Relaxed structures: Fdd2 PdF4(010) on P2/c InNbO4(010)

2 cells of PdF4(010) on 2 of InNbO4(010), with [10-1] along [001]; the film is strained by +2.3% and −4.0% in the plane and +1.1% along its normal. The learned potential PET-MAD placed the film on the substrate, for up to three pairs of terminations. DFT then relaxed up to 6 Å on each side of the interface, with the rest of the substrate held and the rest of the film rigid, and the same atoms of each slab alone.

The interface (80 F, 16 In, 16 Nb, 64 O and 20 Pd atoms), relaxed in r2SCAN+rVV10:
196
Lattice="0.092 5.1455 0 -9.6984 0 0 0 0 60.48" pbc="T T F"
O -6.109 0.301 6.545
O -1.26 0.301 6.545
O -8.399 2.284 6.547
O -3.55 2.284 6.547
In -4.785 3.867 7.131
In 0.065 3.867 7.131
Nb -7.255 1.291 7.639
Nb -2.406 1.291 7.639
O -6.165 2.829 8.203
O -1.316 2.829 8.203
O -8.247 4.896 8.203
O -3.398 4.896 8.203
O -6.212 0.286 9.343
O -1.363 0.286 9.343
O -8.289 2.29 9.343
O -3.44 2.29 9.343
Nb -7.204 3.861 9.832
Nb -2.355 3.861 9.832
In -4.826 1.287 10.582
In 0.023 1.287 10.582
O -5.96 3.071 10.988
O -1.111 3.071 10.988
O -8.452 4.646 10.987
O -3.603 4.646 10.987
O -6.007 0.507 12.327
O -1.158 0.507 12.327
O -8.494 2.065 12.327
O -3.645 2.065 12.327
In -4.78 3.859 12.698
In 0.069 3.859 12.698
Nb -7.251 1.286 13.505
Nb -2.402 1.286 13.505
O -6.176 2.887 13.951
O -1.327 2.887 13.951
O -8.233 4.831 13.951
O -3.384 4.831 13.951
O -6.222 0.314 15.125
O -1.373 0.314 15.125
O -8.279 2.259 15.125
O -3.43 2.259 15.125
Nb -7.205 3.859 15.57
Nb -2.356 3.859 15.57
In -4.826 1.286 16.377
In 0.023 1.286 16.377
O -5.961 3.08 16.749
O -1.112 3.08 16.749
O -8.448 4.638 16.749
O -3.599 4.638 16.749
O -6.007 0.507 18.11
O -1.158 0.507 18.11
O -8.494 2.065 18.11
O -3.645 2.065 18.11
In -4.78 3.859 18.482
In 0.069 3.859 18.482
Nb -7.251 1.286 19.289
Nb -2.402 1.286 19.289
O -6.176 2.887 19.734
O -1.327 2.887 19.734
O -8.233 4.831 19.734
O -3.384 4.831 19.734
O -6.222 0.314 20.908
O -1.373 0.314 20.908
O -8.279 2.259 20.908
O -3.43 2.259 20.908
Nb -7.205 3.859 21.354
Nb -2.356 3.859 21.354
In -4.826 1.286 22.161
In 0.023 1.286 22.161
O -5.961 3.08 22.532
O -1.112 3.08 22.532
O -8.448 4.638 22.532
O -3.599 4.638 22.532
O -5.998 0.503 23.886
O -1.162 0.509 23.885
O -8.502 2.065 23.891
O -3.64 2.056 23.889
In -4.765 3.856 24.262
In 0.05 3.855 24.262
Nb -7.254 1.276 25.067
Nb -2.402 1.277 25.089
O -6.185 2.89 25.471
O -1.329 2.878 25.515
O -8.204 4.804 25.452
O -3.369 4.814 25.508
O -6.19 0.329 26.688
O -1.338 0.271 26.673
O -8.279 2.209 26.711
O -3.456 2.272 26.681
Nb -7.176 3.84 27.137
Nb -2.344 3.845 27.221
In 0.018 1.239 27.979
In -4.818 1.312 27.964
O -8.416 4.691 28.167
O -1.217 2.851 28.298
O -5.985 3.024 28.258
O -3.528 4.79 28.267
F -1.259 0.025 29.58
F -3.747 2.427 29.817
F -5.945 1.021 29.928
F -8.745 1.133 30.145
F -8.84 3.555 30.625
Pd -0.06 5.081 31.12
Pd -4.889 1.914 31.239
F -3.896 0.344 31.315
F -1.283 1.536 31.509
F -6.05 3.661 31.523
F -1.383 4.059 32.21
F -6.233 1.319 32.525
F -3.707 2.743 32.549
F -8.544 5.103 32.662
Pd -1.846 2.343 33.173
Pd -6.648 4.699 33.188
F -0.133 2.062 33.811
F -4.972 4.476 33.92
F -2.486 0.654 34.105
F -7.363 3.108 34.089
F -7.346 0.551 34.805
F -5.019 1.929 34.848
F -2.494 3.177 34.813
F -0.141 4.521 34.815
Pd -6.647 2.218 35.672
Pd -1.752 4.791 35.672
F -1.274 1.183 36.526
F -8.472 2.427 36.502
F -6.077 3.756 36.526
F -3.577 4.999 36.502
F -6.066 1.138 37.174
F -3.682 2.469 37.161
F -1.171 3.711 37.174
F -8.485 5.042 37.161
Pd -4.245 0.927 38.013
Pd -9.048 3.5 38.013
F -2.653 0.67 38.901
F -0.12 1.888 38.912
F -7.457 3.243 38.901
F -4.923 4.46 38.912
F -7.513 0.673 39.538
F -4.964 1.895 39.535
F -2.618 3.246 39.538
F -0.069 4.468 39.535
Pd -9.095 0.932 40.444
Pd -4.2 3.505 40.444
F -1.222 1.14 41.274
F -8.525 2.47 41.298
F -6.025 3.713 41.274
F -3.63 5.042 41.298
F -6.13 1.183 41.933
F -3.619 2.424 41.946
F -1.234 3.756 41.933
F -8.422 4.997 41.946
Pd -1.797 2.213 42.785
Pd -6.6 4.786 42.785
F -2.568 0.601 43.684
F -0.206 1.956 43.673
F -7.371 3.174 43.684
F -5.009 4.529 43.673
F -7.411 0.609 44.307
F -5.065 1.959 44.31
F -2.516 3.182 44.307
F -0.17 4.532 44.31
Pd -6.647 2.218 45.216
Pd -1.752 4.791 45.216
F -8.472 2.427 46.046
F -3.577 4.999 46.046
F -1.274 1.183 46.07
F -6.077 3.756 46.07
F -6.066 1.138 46.718
F -3.682 2.469 46.706
F -1.171 3.711 46.718
F -8.485 5.042 46.706
Pd -4.245 0.927 47.557
Pd -9.048 3.5 47.557
F -2.629 0.649 48.397
F -7.432 3.222 48.397
F -0.097 1.875 48.455
F -4.9 4.448 48.455
F -4.961 1.868 49.097
F -0.066 4.441 49.097
F -7.46 0.664 49.276
F -2.565 3.237 49.276
Pd -9.136 0.919 50.016
Pd -4.241 3.491 50.016
F -1.286 1.091 50.743
F -6.089 3.664 50.743
F -8.6 2.451 50.909
F -3.705 5.023 50.909
F -3.746 2.391 51.524
F -8.55 4.963 51.524
F -6.192 1.073 51.891
F -1.297 3.646 51.891
Pd -1.965 2.002 52.379
Pd -6.768 4.575 52.379
F -0.455 1.463 53.276
F -5.258 4.035 53.276
F -7.621 0.089 53.925
F -2.726 2.662 53.925

The strained slab of Fdd2 PdF4(010) alone (80 F and 20 Pd atoms), relaxed in r2SCAN+rVV10:
100
Lattice="0.092 5.1455 0 -9.6984 0 0 0 0 38.4" pbc="T T F"
F -6.206 1.931 7.158
F -1.312 4.503 7.16
F -8.76 0.625 7.489
F -3.864 3.197 7.489
F -4.103 0.637 8.155
F -8.907 3.21 8.155
Pd -5 2.197 8.523
Pd -0.106 4.77 8.523
F -1.351 1.313 8.922
F -6.154 3.885 8.922
F -6.364 1.341 9.744
F -1.469 3.914 9.744
F -3.746 2.489 10.057
F -8.55 5.061 10.057
Pd -1.856 2.217 10.552
Pd -6.659 4.79 10.551
F -0.116 2.015 11.17
F -4.919 4.587 11.169
F -2.497 0.581 11.461
F -7.3 3.154 11.46
F -7.339 0.557 12.179
F -5.011 1.938 12.191
F -2.444 3.13 12.18
F -0.116 4.51 12.192
Pd -6.626 2.211 13.03
Pd -1.731 4.784 13.03
F -1.253 1.176 13.884
F -8.451 2.419 13.86
F -6.056 3.749 13.884
F -3.556 4.992 13.86
F -6.045 1.131 14.532
F -3.661 2.462 14.52
F -1.15 3.703 14.532
F -8.464 5.035 14.52
Pd -4.223 0.92 15.372
Pd -9.027 3.492 15.372
F -2.632 0.662 16.259
F -0.099 1.88 16.271
F -7.436 3.235 16.259
F -4.902 4.453 16.271
F -7.492 0.665 16.897
F -4.943 1.888 16.893
F -2.597 3.238 16.897
F -0.047 4.461 16.893
Pd -9.074 0.925 17.802
Pd -4.178 3.497 17.802
F -1.2 1.133 18.632
F -6.004 3.706 18.632
F -8.504 2.462 18.657
F -3.609 5.035 18.657
F -6.109 1.175 19.292
F -3.598 2.417 19.304
F -1.213 3.748 19.292
F -8.401 4.99 19.304
Pd -1.776 2.206 20.144
Pd -6.579 4.779 20.144
F -2.547 0.594 21.043
F -0.185 1.949 21.031
F -7.35 3.167 21.043
F -4.988 4.521 21.031
F -7.39 0.602 21.666
F -5.044 1.952 21.669
F -2.495 3.174 21.666
F -0.149 4.524 21.669
Pd -6.626 2.211 22.575
Pd -1.731 4.784 22.575
F -1.253 1.176 23.429
F -8.451 2.419 23.404
F -6.056 3.749 23.429
F -3.556 4.992 23.404
F -6.045 1.131 24.076
F -3.661 2.462 24.064
F -1.15 3.703 24.076
F -8.464 5.035 24.064
Pd -4.223 0.92 24.916
Pd -9.027 3.492 24.916
F -2.608 0.642 25.756
F -0.076 1.868 25.814
F -7.411 3.214 25.756
F -4.879 4.441 25.814
F -4.94 1.86 26.455
F -0.045 4.433 26.455
F -7.439 0.657 26.634
F -2.544 3.23 26.634
Pd -9.115 0.911 27.374
Pd -4.22 3.484 27.374
F -1.265 1.084 28.102
F -6.068 3.657 28.102
F -8.579 2.443 28.268
F -3.684 5.016 28.268
F -3.725 2.383 28.882
F -8.528 4.956 28.882
F -6.171 1.065 29.25
F -1.276 3.638 29.25
Pd -1.944 1.994 29.737
Pd -6.747 4.567 29.737
F -0.434 1.455 30.634
F -5.237 4.028 30.634
F -7.6 0.082 31.283
F -2.705 2.655 31.283
